Relaxed surfaces of In2AsSe (P4/mmm)

Miller indices refer to the conventional cell with roughly a = 4.1 Å, c = 5.8 Å. A slab's termination, or an adsorbate's site, needn't be the most stable one. Unless it was free, the lattice is the bulk crystal's, which may come from another functional.

A (110) slab with N added as an adsorbate (3 As, 6 In, 1 N and 3 Se atoms), relaxed in RPBE with the first 8 atoms held:
13
Lattice="5.8396 0 0 0 5.892 0 0 0 20.232" pbc="T T F"
Se 0 2.946 5.757
In 0 0 5.943
In 2.92 2.946 6.048
As 2.92 0 6.058
Se 0 0 8.866
In 2.92 0 8.866
In 0 2.946 8.866
As 2.92 2.946 8.866
In 3.423 2.939 11.642
As 2.695 5.615 11.66
Se 0.327 3.28 11.833
In 0.079 0.524 11.88
N 3.846 0.924 12.413

A (110) slab (3 As, 6 In and 3 Se atoms), relaxed in RPBE with the first 8 atoms held:
12
Lattice="5.8396 0 0 0 5.892 0 0 0 20.232" pbc="T T F"
Se 0 2.946 5.757
In 0 0 5.943
In 2.92 2.946 6.048
As 2.92 0 6.058
Se 0 0 8.866
In 2.92 0 8.866
In 0 2.946 8.866
As 2.92 2.946 8.866
As 2.92 0.003 11.69
In 2.922 2.945 11.663
In 0.004 0.008 11.771
Se 5.839 2.95 11.961

A (001) slab (2 As, 4 In and 2 Se atoms), relaxed in RPBE with the first 4 atoms held:
8
Lattice="4.1663 0 0 0 4.1663 0 0 0 23.0994" pbc="T T F"
Se 2.083 2.083 5.706
In 0 0 6.005
As 0 0 8.84
In 2.083 2.083 8.84
Se 2.083 2.083 11.716
In 0 0 11.786
As 0 0 14.58
In 2.083 2.083 14.593

A (001) slab (2 As, 4 In and 2 Se atoms), relaxed in RPBE with the first 4 atoms held:
8
Lattice="4.1663 0 0 0 4.1663 0 0 0 23.0994" pbc="T T F"
As 0 0 6.03
In 2.083 2.083 5.99
In 0 0 8.84
Se 2.083 2.083 8.84
As 0 0 11.677
In 2.083 2.083 11.908
In 0 0 14.551
Se 2.083 2.083 14.881

A (001) slab with N added as an adsorbate (4 As, 8 In, 1 N and 4 Se atoms), relaxed in RPBE with the first 8 atoms held:
17
Lattice="4.1663 4.1663 0 -4.1663 4.1663 0 0 0 23.0994" pbc="T T F"
Se -2.083 2.083 5.706
Se 2.083 2.083 5.706
In 0 0 6.005
In 0 4.166 6.005
As 0 0 8.84
In -2.083 2.083 8.84
In 2.083 2.083 8.84
As 0 4.166 8.84
In 0 4.228 11.671
In 0 8.243 11.749
Se -1.942 2.066 11.819
Se 1.942 2.066 11.819
As 0 4.704 14.359
In -1.708 2.575 14.644
In 1.708 2.575 14.644
As 0 7.981 14.607
N 0 1.346 15.288

A (001) slab (4 As, 8 In and 4 Se atoms), relaxed in RPBE with the first 8 atoms held:
16
Lattice="4.1663 4.1663 0 -4.1663 4.1663 0 0 0 23.0994" pbc="T T F"
Se -2.083 2.083 5.706
Se 2.083 2.083 5.706
In 0 0 6.005
In 0 4.166 6.005
As 0 0 8.84
In -2.083 2.083 8.84
In 2.083 2.083 8.84
As 0 4.166 8.84
Se -2.082 2.087 11.745
Se 2.082 2.087 11.745
In 0 0.005 11.801
In 0 4.177 11.803
As 0 0.005 14.601
In -2.079 2.091 14.596
In 2.079 2.091 14.596
As 0 4.176 14.604

A (110) slab with H added as an adsorbate (3 As, 1 H, 6 In and 3 Se atoms), relaxed in RPBE with the first 8 atoms held:
13
Lattice="5.8396 0 0 0 5.892 0 0 0 20.232" pbc="T T F"
Se 0 2.946 5.757
In 0 0 5.943
In 2.92 2.946 6.048
As 2.92 0 6.058
Se 0 0 8.866
In 2.92 0 8.866
In 0 2.946 8.866
As 2.92 2.946 8.866
In 2.92 2.943 11.722
In 0 5.891 11.842
Se 0 2.944 11.947
As 2.92 5.889 12.204
H 2.92 5.891 13.748

A (110) slab with H added as an adsorbate (3 As, 1 H, 6 In and 3 Se atoms), relaxed in RPBE with the first 8 atoms held:
13
Lattice="5.8396 0 0 0 5.892 0 0 0 20.232" pbc="T T F"
Se 0 2.946 5.757
In 0 0 5.943
In 2.92 2.946 6.048
As 2.92 0 6.058
Se 0 0 8.866
In 2.92 0 8.866
In 0 2.946 8.866
As 2.92 2.946 8.866
H 2.922 0.016 11.087
In 2.921 2.96 11.843
Se 0.002 2.955 11.864
In 0.002 0.009 12.092
As 2.921 0.011 12.656

A (110) slab with OH added as an adsorbate (3 As, 1 H, 6 In, 1 O and 3 Se atoms), relaxed in RPBE with the first 8 atoms held:
14
Lattice="5.8396 0 0 0 5.892 0 0 0 20.232" pbc="T T F"
Se 0 2.946 5.757
In 0 0 5.943
In 2.92 2.946 6.048
As 2.92 0 6.058
Se 0 0 8.866
In 2.92 0 8.866
In 0 2.946 8.866
As 2.92 2.946 8.866
As 3.028 0.031 11.624
In 3.082 3.024 11.66
Se 0.086 2.967 11.84
In 0.407 0.24 12.381
O 5.609 0.173 14.324
H 5.751 5.185 14.711

A (001) slab with H added as an adsorbate (4 As, 1 H, 8 In and 4 Se atoms), relaxed in RPBE with the first 8 atoms held:
17
Lattice="4.1663 4.1663 0 -4.1663 4.1663 0 0 0 23.0994" pbc="T T F"
Se -2.083 2.083 5.706
Se 2.083 2.083 5.706
In 0 0 6.005
In 0 4.166 6.005
As 0 0 8.84
In -2.083 2.083 8.84
In 2.083 2.083 8.84
As 0 4.166 8.84
In 0 0 11.617
In 0 4.166 11.876
Se -2.083 2.083 12
Se 2.083 2.083 12
As 0 4.166 14.687
In -2.083 2.083 14.842
In 2.083 2.083 14.842
As 0 0 15.236
H 0 0 16.776

A (001) slab with H added as an adsorbate (4 As, 1 H, 8 In and 4 Se atoms), relaxed in RPBE with the first 8 atoms held:
17
Lattice="4.1663 4.1663 0 -4.1663 4.1663 0 0 0 23.0994" pbc="T T F"
Se -2.083 2.083 5.706
Se 2.083 2.083 5.706
In 0 0 6.005
In 0 4.166 6.005
As 0 0 8.84
In -2.083 2.083 8.84
In 2.083 2.083 8.84
As 0 4.166 8.84
In -4.162 4.162 11.598
In 0.005 4.162 11.837
Se -2.079 2.079 12.003
Se -2.079 6.245 12.003
H 0.003 8.328 13.966
As 0.005 4.16 14.631
In -2.08 6.246 14.908
In 2.085 6.246 14.908
As 0.005 8.327 15.536

A (001) slab with OH added as an adsorbate (4 As, 1 H, 8 In, 1 O and 4 Se atoms), relaxed in RPBE with the first 8 atoms held:
18
Lattice="4.1663 4.1663 0 -4.1663 4.1663 0 0 0 23.0994" pbc="T T F"
As 0 0 6.03
In -2.083 2.083 5.99
In 2.083 2.083 5.99
As 0 4.166 6.03
In 0 0 8.84
Se -2.083 2.083 8.84
Se 2.083 2.083 8.84
In 0 4.166 8.84
As -0.005 8.32 11.618
As 0.001 4.161 11.712
In -2.079 2.081 11.885
In -2.093 6.236 11.874
In -0.02 8.306 14.465
Se -2.092 6.225 14.687
Se 2.078 6.234 14.722
In 0.003 4.173 14.905
O 0.161 4.278 16.948
H -0.466 3.678 17.386

A (001) slab with OH added as an adsorbate (4 As, 1 H, 8 In, 1 O and 4 Se atoms), relaxed in RPBE with the first 8 atoms held:
18
Lattice="4.1663 4.1663 0 -4.1663 4.1663 0 0 0 23.0994" pbc="T T F"
Se -2.083 2.083 5.706
Se 2.083 2.083 5.706
In 0 0 6.005
In 0 4.166 6.005
As 0 0 8.84
In -2.083 2.083 8.84
In 2.083 2.083 8.84
As 0 4.166 8.84
Se -2.075 6.247 11.62
Se -2.084 2.083 11.683
In 0.005 0.015 11.797
In 0.001 4.17 11.79
As 0.006 0.015 14.535
As -0.003 4.168 14.528
In 2.066 6.248 14.582
In 2.089 2.097 15.106
O -1.81 6.264 17.149
H 1.522 1.969 17.631

A (001) slab with OH added as an adsorbate (4 As, 1 H, 8 In, 1 O and 4 Se atoms), relaxed in RPBE with the first 8 atoms held:
18
Lattice="4.1663 4.1663 0 -4.1663 4.1663 0 0 0 23.0994" pbc="T T F"
Se -2.083 2.083 5.706
Se 2.083 2.083 5.706
In 0 0 6.005
In 0 4.166 6.005
As 0 0 8.84
In -2.083 2.083 8.84
In 2.083 2.083 8.84
As 0 4.166 8.84
In 0.004 4.167 11.62
In -4.164 4.166 11.911
Se -2.081 2.084 11.961
Se -2.081 6.249 11.954
As -0.001 8.33 14.73
In 2.077 2.1 14.79
In 2.075 6.225 14.793
As -0.015 4.165 15.212
O 0.16 4.18 17.08
H -0.73 4.107 17.466

A (001) slab (4 As, 8 In and 4 Se atoms), relaxed in RPBE with the first 8 atoms held:
16
Lattice="4.1663 4.1663 0 -4.1663 4.1663 0 0 0 23.0994" pbc="T T F"
As 0 0 6.03
In -2.083 2.083 5.99
In 2.083 2.083 5.99
As 0 4.166 6.03
In 0 0 8.84
Se -2.083 2.083 8.84
Se 2.083 2.083 8.84
In 0 4.166 8.84
As -0.001 0.002 11.685
As -0.001 4.168 11.686
In 2.079 2.082 11.922
In 2.081 6.247 11.927
In -0.002 4.169 14.561
In 4.163 4.167 14.562
Se -2.085 2.084 14.909
Se 2.082 2.085 14.904
